Relaxed structures: P63/mmc Tc(0001) on P63/mmc Os(0001)

1 cell of Tc(0001) on 1 of Os(0001), with [1-210] along [11-20]; the film is strained by −0.2% and −0.2% in the plane and +0.3% along its normal. The learned potential PET-MAD placed the film on the substrate, for up to three pairs of terminations. DFT then relaxed up to 6 Å on each side of the interface, with the rest of the substrate held and the rest of the film rigid, and the same atoms of each slab alone.

The interface (Os6Tc6), relaxed in r2SCAN+rVV10:
12
Lattice="2.7285 0 0 -1.3642 2.3629 0 0 0 38.4" pbc="T T F"
Os 0.004 1.578 7.329
Os 1.367 0.789 9.416
Os 0 1.576 11.597
Os 1.347 0.798 13.765
Os -0.007 1.579 15.912
Os 1.356 0.791 18.056
Tc -0.008 1.579 20.251
Tc 1.357 0.79 22.395
Tc -0.01 1.578 24.638
Tc 1.354 0.789 26.773
Tc -0.014 1.585 28.984
Tc 1.352 0.795 31.086

The slab of P63/mmc Os(0001) alone (Os6), relaxed in r2SCAN+rVV10:
6
Lattice="2.7285 0 0 -1.3642 2.3629 0 0 0 24" pbc="T T F"
Os 0.004 1.578 6.655
Os 1.367 0.789 8.742
Os 0 1.576 10.922
Os 1.347 0.798 13.102
Os -0.01 1.582 15.249
Os 1.351 0.796 17.317

The strained slab of P63/mmc Tc(0001) alone (Tc6), relaxed in r2SCAN+rVV10:
6
Lattice="2.7285 0 0 -1.3642 2.3629 0 0 0 24" pbc="T T F"
Tc -0.024 1.577 6.613
Tc 1.347 0.785 8.646
Tc -0.025 1.576 10.962
Tc 1.352 0.78 13.079
Tc -0.017 1.575 15.289
Tc 1.35 0.786 17.391
